TiSe2I2 (C2/m)

This crystal was derived from ZrSe2I2 (C2/m; itself a constructed crystal) by replacing Zr by Ti.

How was it computed?
We optimised the atoms and lattice with plane-wave HSE06+D3 in VASP, keeping the symmetry. For comparison we relaxed it with r2SCAN+D3(BJ) (our DFT code) and the machine-learned potential PET-OMat-S+D3(BJ).

Computing times, on virtual CPUs of a shared Intel Xeon server
Method | k-points | One run
HSE06+D3 (VASP) | 2×2×2 | not given
r2SCAN+D3(BJ) (our DFT code) | 4×4×4 | 2.3 min on 1 CPU
r2SCAN+D3(BJ)-ATM (our DFT code) | 4×4×4 | 98 s on 1 CPU
DSH (VASP) | 2×2×2 | not given
PET-OMat-S+D3(BJ) | n/a | under 1 s on 1 CPU
One run is the wall time to compute the 10-atom cell from scratch, at fixed geometry with those k-points, plus any analysis of its bands, orbitals and charges, which differs between methods. One run of DSH (VASP) leaves out the run for its permittivity. Semilocal runs correct the energies, forces and stresses of HSE06+D3 (VASP) for a coarse k-mesh, and a single run's time leaves them out.

Spin-orbit coupling is left out of the properties listed below, though the crystal holds I. The formation energy's elemental references include the I2 molecule. HSE06+D3 (VASP): In tests on layered crystals, this functional mostly had a layer's own lattice within 1%, but put the layers 2 to 3% too far apart. The HSE06+D3 k-mesh is coarse, which can put its gap about 0.1 eV off.

Where are the atoms?
The crystal is monoclinic (C2/m). Its primitive cell in extended XYZ format, in Å:
10
Lattice="3.5539 6.1085 -0.039 -7.0666 0.0824 -0.039 1.3198 -2.3261 7.0631" pbc="T T T"
Se -0.028 0.05 2.062
Se -2.164 3.815 4.923
Se -0.926 1.632 0.688
Se -1.267 2.232 6.297
Ti 2.137 5.305 -0.039
Ti -5.65 0.886 -0.039
I -2.013 -1.573 5.404
I -0.179 5.438 1.581
I -4.576 2.943 1.581
I 2.383 0.921 5.404

What is known of its stability?
At 0 K, HSE06+D3 finds no imaginary vibration at the zone centre.

What does the calculation predict?
Property | Method and value
Band gap (eV) | HSE06+D3 gives 1.69, r2SCAN+D3(BJ) gives 0.93
Formation energy (eV/atom) | r2SCAN+D3(BJ) gives −0.933, PET-OMat-S+D3(BJ) gives −0.850
Volume per atom (Å³) | HSE06+D3 gives 30.57, r2SCAN+D3(BJ) gives 30.18, PET-OMat-S+D3(BJ) gives 28.62
Bulk modulus (GPa) | PET-OMat-S+D3(BJ) gives 20

In HSE06+D3 the gap is nearly direct.